Relaxed surfaces of FeGa3O6 (P21/m)

Miller indices refer to the conventional cell with roughly a = 12.3 Å, b = 3.0 Å, c = 5.8 Å, beta = 103.8°. A slab's termination, or an adsorbate's site, needn't be the most stable one. Unless it was free, the lattice is the bulk crystal's, which may come from another functional.

A (100) slab with O2H added as an adsorbate (Fe4Ga12HO26, net moment 1 μB), relaxed in r2SCAN with the first 20 atoms held:
43
Lattice="6.111 0 0 -3.0501 5.8299 0 0 0 24.3175" pbc="T T F"
O 0.753 0.525 5.869
O 3.809 0.525 5.869
O 0.756 3.854 5.855
O 3.812 3.854 5.855
Ga -0.77 5.102 6.128
Ga 2.285 5.102 6.128
Ga 0.754 2.193 6.704
Ga 3.81 2.193 6.704
O -0.773 2.203 7.76
O 2.282 2.203 7.76
O -0.769 5.086 8.022
O 2.286 5.086 8.022
Ga -2.297 5.092 9.041
Ga 0.758 5.092 9.041
Fe -0.773 2.107 9.751
Fe 2.283 2.107 9.751
O 0.755 0.892 9.881
O 3.81 0.892 9.881
O 0.757 3.517 9.985
O 3.812 3.517 9.985
O -0.744 2.317 11.835
O 2.295 2.315 11.835
O -0.757 4.954 11.939
O 2.312 4.959 11.949
Fe 0.778 3.743 12.051
Fe 3.833 3.728 12.051
Ga 2.278 0.746 12.8
Ga 5.378 0.755 12.808
O 3.824 0.765 13.788
O 0.777 0.761 13.867
O 0.779 3.619 14.033
O 3.836 3.635 14.033
Ga -0.748 3.639 15.089
Ga 2.308 3.655 15.063
Ga 3.847 0.711 15.665
Ga 0.743 0.689 15.816
O -0.787 1.986 15.932
O -0.718 5.311 15.91
O 2.277 5.28 15.943
O 2.35 2.037 16.012
H 2.069 2.051 17.452
O 0.777 0.818 17.919
O 1.63 1.724 18.352

A (100) slab with O2H added as an adsorbate (Fe4Ga12HO26, net moment 1 μB), relaxed in r2SCAN with the first 20 atoms held:
43
Lattice="6.111 0 0 -3.0501 5.8299 0 0 0 24.3175" pbc="T T F"
O 0.753 0.525 5.869
O 3.809 0.525 5.869
O 0.756 3.854 5.855
O 3.812 3.854 5.855
Ga -0.77 5.102 6.128
Ga 2.285 5.102 6.128
Ga 0.754 2.193 6.704
Ga 3.81 2.193 6.704
O -0.773 2.203 7.76
O 2.282 2.203 7.76
O -0.769 5.086 8.022
O 2.286 5.086 8.022
Ga -2.297 5.092 9.041
Ga 0.758 5.092 9.041
Fe -0.773 2.107 9.751
Fe 2.283 2.107 9.751
O 0.755 0.892 9.881
O 3.81 0.892 9.881
O 0.757 3.517 9.985
O 3.812 3.517 9.985
O -0.755 2.315 11.834
O 2.306 2.315 11.835
O -0.748 4.948 11.939
O 2.302 4.948 11.941
Fe 0.776 3.727 12.061
Fe 3.833 3.732 12.06
Ga 2.309 0.744 12.79
Ga 5.349 0.744 12.79
O 0.774 0.759 13.798
O 3.829 0.751 13.825
O 0.776 3.63 14.048
O 3.835 3.624 14.044
Ga -0.751 3.638 15.1
Ga 2.306 3.637 15.094
Ga 0.773 0.732 15.687
Ga 3.833 0.707 15.738
O -0.76 5.301 15.942
O 2.321 5.298 15.937
O -0.749 1.99 15.977
O 2.296 1.992 15.974
O 3.849 0.986 18.148
H 3.692 1.943 18.279
O 3.057 0.35 18.996

A (100) slab with O2H added as an adsorbate (Fe4Ga12HO26, net moment 1 μB), relaxed in r2SCAN with the first 20 atoms held:
43
Lattice="6.111 0 0 -3.0501 5.8299 0 0 0 24.3175" pbc="T T F"
O 0.753 0.525 5.869
O 3.809 0.525 5.869
O 0.756 3.854 5.855
O 3.812 3.854 5.855
Ga -0.77 5.102 6.128
Ga 2.285 5.102 6.128
Ga 0.754 2.193 6.704
Ga 3.81 2.193 6.704
O -0.773 2.203 7.76
O 2.282 2.203 7.76
O -0.769 5.086 8.022
O 2.286 5.086 8.022
Ga -2.297 5.092 9.041
Ga 0.758 5.092 9.041
Fe -0.773 2.107 9.751
Fe 2.283 2.107 9.751
O 0.755 0.892 9.881
O 3.81 0.892 9.881
O 0.757 3.517 9.985
O 3.812 3.517 9.985
O -0.75 2.314 11.831
O 2.302 2.313 11.83
O -0.751 4.936 11.948
O 2.305 4.934 11.934
Fe 0.777 3.719 12.078
Fe 3.831 3.719 12.07
Ga 2.299 0.74 12.774
Ga 5.359 0.733 12.764
O 0.769 0.748 13.79
O 3.834 0.763 13.782
O 0.784 3.613 14.069
O 3.828 3.614 14.064
Ga -0.757 3.632 15.109
Ga 2.314 3.624 15.149
Ga 0.787 0.694 15.68
Ga 3.818 0.707 15.665
O 2.289 1.947 15.949
O -0.728 5.302 15.911
O 2.292 5.326 15.905
O -0.737 1.979 16.006
H -1.052 2.45 17.601
O 3.794 3.769 17.649
O -1.524 2.956 18.328

A (100) slab with H2O added as an adsorbate (Fe4Ga12H2O25), relaxed in r2SCAN with the first 20 atoms held:
43
Lattice="6.111 0 0 -3.0501 5.8299 0 0 0 24.3175" pbc="T T F"
O 0.753 0.525 5.869
O 3.809 0.525 5.869
O 0.756 3.854 5.855
O 3.812 3.854 5.855
Ga -0.77 5.102 6.128
Ga 2.285 5.102 6.128
Ga 0.754 2.193 6.704
Ga 3.81 2.193 6.704
O -0.773 2.203 7.76
O 2.282 2.203 7.76
O -0.769 5.086 8.022
O 2.286 5.086 8.022
Ga -2.297 5.092 9.041
Ga 0.758 5.092 9.041
Fe -0.773 2.107 9.751
Fe 2.283 2.107 9.751
O 0.755 0.892 9.881
O 3.81 0.892 9.881
O 0.757 3.517 9.985
O 3.812 3.517 9.985
O -0.759 2.317 11.837
O 2.31 2.317 11.837
O -0.744 4.955 11.94
O 2.297 4.955 11.94
Fe 0.777 3.727 12.058
Fe 3.832 3.743 12.053
Ga 2.322 0.749 12.799
Ga 5.335 0.748 12.799
O 0.773 0.754 13.784
O 3.828 0.751 13.86
O 0.776 3.648 14.042
O 3.832 3.63 14.035
Ga -0.754 3.653 15.086
Ga 2.306 3.653 15.086
Ga 0.773 0.746 15.66
Ga 3.83 0.789 15.803
O -0.726 2.006 15.957
O 2.274 2.005 15.955
O -0.791 5.294 15.967
O 2.343 5.295 15.964
O 3.813 0.438 17.925
H -0.002 5.672 17.867
H 1.53 5.673 17.904
